Relaxed structures: P4/mmm FePt(001) on Fd-3m ZnAl2O4(110)

6 cells of FePt(001) on 1 of ZnAl2O4(110), with [100] along [1-10]; the film is strained by +4.5% and −1.5% in the plane and −1.7% along its normal. The learned potential PET-MAD placed the film on the substrate, for up to three pairs of terminations. DFT then relaxed up to 6 Å on each side of the interface, with the rest of the substrate held and the rest of the film rigid, and the same atoms of each slab alone.

The interface (28 Al, 24 Fe, 56 O, 24 Pt and 14 Zn atoms), relaxed in r2SCAN+rVV10:
146
Lattice="5.7 0 0 0 8.0611 0 0 0 48" pbc="T T F"
O 2.866 4.608 6.933
O 2.851 1.198 7.417
Al 2.853 3.015 7.464
Zn 2.852 5.989 8.242
O 1.526 2.832 8.691
O 4.173 2.827 8.698
O 1.37 7.19 8.688
O 4.332 7.191 8.69
Al 1.566 0.882 8.758
Al 4.135 0.881 8.763
Zn 5.697 3.913 8.823
O 0.002 0.923 9.749
Al 0.001 7.003 9.891
O 2.848 1.16 10.039
Al 2.848 3.041 10.158
O 2.85 4.896 10.195
O 0 5.151 10.197
Zn 0 1.968 11.462
O 1.558 3.135 11.503
O 4.139 3.135 11.504
Al 1.438 5.068 11.47
Al 4.261 5.068 11.47
O 1.243 6.94 11.475
O 4.456 6.94 11.475
Zn 2.85 7.971 11.541
O 2.85 4.924 12.74
O 0 5.153 12.74
Al 2.85 3.023 12.902
Al 0 7.053 12.902
O 0 0.893 13.064
O 2.85 1.122 13.064
Al 1.425 1.008 14.327
Al 4.275 1.008 14.327
O 1.587 2.908 14.327
O 4.113 2.908 14.327
Zn 0 4.03 14.327
Zn 2.85 6.046 14.327
O 1.263 7.168 14.327
O 4.437 7.168 14.327
O 0 0.893 15.59
O 2.85 1.122 15.59
Al 2.85 3.023 15.752
Al 0 7.053 15.752
O 2.85 4.924 15.914
O 0 5.153 15.914
Zn 2.85 0 17.177
Zn 0 2.015 17.177
O 1.587 3.137 17.177
O 4.113 3.137 17.177
Al 1.425 5.038 17.177
Al 4.275 5.038 17.177
O 1.263 6.939 17.177
O 4.437 6.939 17.177
O 2.85 4.924 18.44
O 0 5.153 18.44
Al 2.85 3.023 18.602
Al 0 7.053 18.602
O 0 0.893 18.764
O 2.85 1.122 18.764
Al 1.425 1.008 20.027
Al 4.275 1.008 20.027
O 1.587 2.908 20.027
O 4.113 2.908 20.027
Zn 0 4.03 20.027
Zn 2.85 6.046 20.027
O 1.263 7.168 20.027
O 4.437 7.168 20.027
O 0 0.893 21.29
O 2.85 1.122 21.29
Al 2.85 3.023 21.452
Al 0 7.053 21.452
O 2.85 4.924 21.614
O 0 5.153 21.614
O 1.57 3.131 22.822
O 4.13 3.131 22.822
Zn 2.85 7.969 22.79
Zn 0 1.997 22.893
Al 1.408 5.037 22.892
Al 4.292 5.037 22.892
O 1.246 6.921 22.925
O 4.454 6.921 22.925
O 2.85 4.91 24.098
Al 2.85 3.015 24.179
O 0 5.12 24.241
O 2.85 1.091 24.332
O 0 0.859 24.516
Al 0 6.974 24.477
O 1.557 2.868 25.531
O 4.144 2.868 25.531
Al 1.492 0.99 25.582
Al 4.207 0.99 25.582
Zn 2.85 6.091 25.62
O 1.323 7.253 25.834
O 4.377 7.253 25.834
Zn 0 4.043 26.078
Al 2.851 3.091 26.849
O 2.85 1.204 26.908
O 2.851 4.838 27.063
Fe 1.258 7.232 28.082
Fe 4.444 7.23 28.082
Fe 1.241 1.78 28.411
Fe 4.465 1.78 28.41
Fe 1.282 4.568 28.356
Fe 4.421 4.568 28.356
Pt 2.852 3.179 29.98
Pt 2.852 5.9 30.05
Pt 0.002 0.453 30.148
Pt 2.853 0.467 30.067
Pt 0.002 5.9 30.107
Pt 0.002 3.192 30.16
Fe 1.458 1.837 31.902
Fe 4.247 1.837 31.902
Fe 1.459 4.533 31.894
Fe 4.245 4.533 31.894
Fe 1.437 7.205 31.927
Fe 4.267 7.204 31.928
Pt 0.002 0.493 33.721
Pt 2.852 0.493 33.721
Pt 0.002 3.18 33.721
Pt 2.852 3.18 33.721
Pt 0.002 5.867 33.721
Pt 2.852 5.867 33.721
Fe 1.427 1.836 35.544
Fe 4.277 1.836 35.544
Fe 1.427 4.523 35.544
Fe 4.277 4.523 35.544
Fe 1.427 7.21 35.544
Fe 4.277 7.21 35.544
Pt 0.002 0.493 37.368
Pt 2.852 0.493 37.368
Pt 0.002 3.18 37.368
Pt 2.852 3.18 37.368
Pt 0.002 5.867 37.368
Pt 2.852 5.867 37.368
Fe 1.427 1.836 39.191
Fe 4.277 1.836 39.191
Fe 1.427 4.523 39.191
Fe 4.277 4.523 39.191
Fe 1.427 7.21 39.191
Fe 4.277 7.21 39.191
Pt 0.002 0.493 41.015
Pt 2.852 0.493 41.015
Pt 0.002 3.18 41.015
Pt 2.852 3.18 41.015
Pt 0.002 5.867 41.015
Pt 2.852 5.867 41.015

The strained slab of P4/mmm FePt(001) alone (24 Fe and 24 Pt atoms), relaxed in r2SCAN+rVV10:
48
Lattice="5.7 0 0 0 8.0611 0 0 0 25.92" pbc="T T F"
Fe 1.422 1.823 6.631
Fe 4.272 1.823 6.631
Fe 1.422 4.51 6.631
Fe 4.272 4.51 6.631
Fe 1.422 7.197 6.631
Fe 4.272 7.197 6.631
Pt 2.847 0.48 8.407
Pt 5.697 0.48 8.407
Pt 2.847 3.167 8.407
Pt 5.697 3.167 8.407
Pt 2.847 5.854 8.407
Pt 5.697 5.854 8.407
Fe 1.422 1.823 10.233
Fe 4.272 1.823 10.233
Fe 1.422 4.511 10.233
Fe 4.272 4.511 10.233
Fe 1.422 7.198 10.233
Fe 4.272 7.198 10.233
Pt 2.847 0.48 12.048
Pt 5.697 0.48 12.048
Pt 2.847 3.167 12.048
Pt 5.697 3.167 12.048
Pt 2.847 5.854 12.048
Pt 5.697 5.854 12.048
Fe 1.422 1.824 13.872
Fe 4.272 1.824 13.872
Fe 1.422 4.511 13.872
Fe 4.272 4.511 13.872
Fe 1.422 7.198 13.872
Fe 4.272 7.198 13.872
Pt 2.847 0.48 15.695
Pt 5.697 0.48 15.695
Pt 2.847 3.167 15.695
Pt 5.697 3.167 15.695
Pt 2.847 5.854 15.695
Pt 5.697 5.854 15.695
Fe 1.422 1.824 17.519
Fe 4.272 1.824 17.519
Fe 1.422 4.511 17.519
Fe 4.272 4.511 17.519
Fe 1.422 7.198 17.519
Fe 4.272 7.198 17.519
Pt 2.847 0.48 19.343
Pt 5.697 0.48 19.343
Pt 2.847 3.167 19.343
Pt 5.697 3.167 19.343
Pt 2.847 5.854 19.343
Pt 5.697 5.854 19.343

The interface (28 Al, 24 Fe, 56 O, 24 Pt and 14 Zn atoms), relaxed in r2SCAN+rVV10:
146
Lattice="5.7 0 0 0 8.0611 0 0 0 48" pbc="T T F"
O 2.866 4.608 6.548
O 2.851 1.198 7.031
Al 2.853 3.015 7.079
Zn 2.852 5.989 7.856
O 1.526 2.832 8.305
O 4.173 2.827 8.312
O 1.37 7.19 8.302
O 4.332 7.191 8.305
Al 1.566 0.882 8.373
Al 4.135 0.881 8.377
Zn 5.697 3.913 8.437
O 0.002 0.923 9.363
Al 0.001 7.003 9.505
O 2.848 1.16 9.653
Al 2.848 3.041 9.772
O 2.85 4.896 9.81
O 0 5.151 9.811
Zn 0 1.968 11.076
O 1.558 3.135 11.117
O 4.139 3.135 11.118
Al 1.438 5.068 11.085
Al 4.261 5.068 11.084
O 1.243 6.94 11.089
O 4.456 6.94 11.09
Zn 2.85 7.971 11.155
O 2.85 4.924 12.354
O 0 5.153 12.354
Al 2.85 3.023 12.516
Al 0 7.053 12.516
O 0 0.893 12.678
O 2.85 1.122 12.678
Al 1.425 1.008 13.941
Al 4.275 1.008 13.941
O 1.587 2.908 13.941
O 4.113 2.908 13.941
Zn 0 4.03 13.941
Zn 2.85 6.046 13.941
O 1.263 7.168 13.941
O 4.437 7.168 13.941
O 0 0.893 15.204
O 2.85 1.122 15.204
Al 2.85 3.023 15.366
Al 0 7.053 15.366
O 2.85 4.924 15.528
O 0 5.153 15.528
Zn 2.85 0 16.791
Zn 0 2.015 16.791
O 1.587 3.137 16.791
O 4.113 3.137 16.791
Al 1.425 5.038 16.791
Al 4.275 5.038 16.791
O 1.263 6.939 16.791
O 4.437 6.939 16.791
O 2.85 4.924 18.054
O 0 5.153 18.054
Al 2.85 3.023 18.216
Al 0 7.053 18.216
O 0 0.893 18.378
O 2.85 1.122 18.378
Al 1.425 1.008 19.641
Al 4.275 1.008 19.641
O 1.587 2.908 19.641
O 4.113 2.908 19.641
Zn 0 4.03 19.641
Zn 2.85 6.046 19.641
O 1.263 7.168 19.641
O 4.437 7.168 19.641
O 0 0.893 20.904
O 2.85 1.122 20.904
Al 2.85 3.023 21.066
Al 0 7.053 21.066
O 2.85 4.924 21.228
O 0 5.153 21.228
Zn 2.85 7.973 22.414
Zn 0 2.007 22.494
O 1.572 3.147 22.475
O 4.128 3.146 22.476
Al 1.427 5.047 22.496
Al 4.273 5.047 22.496
O 1.242 6.926 22.492
O 4.458 6.926 22.492
O 2.85 4.918 23.764
O 0 5.117 23.8
O 2.85 1.17 23.897
Al 2.85 3.054 23.869
Al 0 6.994 24.03
O -0.001 0.95 24.17
Al 1.546 0.905 25.167
Al 4.154 0.906 25.167
O 1.331 7.21 25.239
O 4.368 7.21 25.237
O 1.56 2.844 25.313
O 4.138 2.846 25.314
Zn 0 3.948 25.329
Zn 2.85 6.078 25.422
O 2.85 1.043 26.455
Al 2.848 2.919 26.681
O 2.846 4.737 26.809
Pt 1.387 5.122 28.438
Pt 4.303 5.122 28.435
Pt 1.41 7.814 28.504
Pt 4.263 7.815 28.504
Pt 1.386 2.451 28.77
Pt 4.284 2.452 28.778
Fe 2.841 6.442 30.234
Fe 5.689 6.416 30.205
Fe 5.686 0.903 30.294
Fe 2.835 0.964 30.282
Fe 2.837 3.893 30.289
Fe 5.689 3.96 30.271
Pt 1.406 2.419 32.031
Pt 4.269 2.419 32.03
Pt 1.416 5.117 32.129
Pt 4.261 5.117 32.128
Pt 1.415 7.782 32.121
Pt 4.26 7.782 32.12
Fe 2.838 1.075 33.907
Fe 5.688 1.075 33.907
Fe 2.838 3.762 33.907
Fe 5.688 3.762 33.907
Fe 2.838 6.449 33.907
Fe 5.688 6.449 33.907
Pt 1.413 2.418 35.731
Pt 4.263 2.418 35.731
Pt 1.413 5.105 35.731
Pt 4.263 5.105 35.731
Pt 1.413 7.792 35.731
Pt 4.263 7.792 35.731
Fe 2.838 1.075 37.554
Fe 5.688 1.075 37.554
Fe 2.838 3.762 37.554
Fe 5.688 3.762 37.554
Fe 2.838 6.449 37.554
Fe 5.688 6.449 37.554
Pt 1.413 2.418 39.378
Pt 4.263 2.418 39.378
Pt 1.413 5.105 39.378
Pt 4.263 5.105 39.378
Pt 1.413 7.792 39.378
Pt 4.263 7.792 39.378
Fe 2.838 1.075 41.201
Fe 5.688 1.075 41.201
Fe 2.838 3.762 41.201
Fe 5.688 3.762 41.201
Fe 2.838 6.449 41.201
Fe 5.688 6.449 41.201

The strained slab of P4/mmm FePt(001) alone (24 Fe and 24 Pt atoms), relaxed in r2SCAN+rVV10:
48
Lattice="5.7 0 0 0 8.0611 0 0 0 25.92" pbc="T T F"
Pt 1.429 2.2 6.668
Pt 4.279 2.2 6.668
Pt 1.429 4.888 6.668
Pt 4.279 4.888 6.668
Pt 1.429 7.575 6.668
Pt 4.279 7.575 6.668
Fe 0.004 0.857 8.388
Fe 2.854 0.857 8.388
Fe 0.004 3.544 8.388
Fe 2.854 3.544 8.388
Fe 0.004 6.231 8.388
Fe 2.854 6.231 8.388
Pt 1.429 2.2 10.246
Pt 4.279 2.2 10.246
Pt 1.429 4.887 10.246
Pt 4.279 4.887 10.246
Pt 1.429 7.574 10.246
Pt 4.279 7.574 10.246
Fe 0.004 0.857 12.048
Fe 2.854 0.857 12.048
Fe 0.004 3.544 12.048
Fe 2.854 3.544 12.048
Fe 0.004 6.231 12.048
Fe 2.854 6.231 12.048
Pt 1.429 2.2 13.872
Pt 4.279 2.2 13.872
Pt 1.429 4.887 13.872
Pt 4.279 4.887 13.872
Pt 1.429 7.574 13.872
Pt 4.279 7.574 13.872
Fe 0.004 0.857 15.695
Fe 2.854 0.857 15.695
Fe 0.004 3.544 15.695
Fe 2.854 3.544 15.695
Fe 0.004 6.231 15.695
Fe 2.854 6.231 15.695
Pt 1.429 2.2 17.519
Pt 4.279 2.2 17.519
Pt 1.429 4.887 17.519
Pt 4.279 4.887 17.519
Pt 1.429 7.574 17.519
Pt 4.279 7.574 17.519
Fe 0.004 0.857 19.343
Fe 2.854 0.857 19.343
Fe 0.004 3.544 19.343
Fe 2.854 3.544 19.343
Fe 0.004 6.231 19.343
Fe 2.854 6.231 19.343
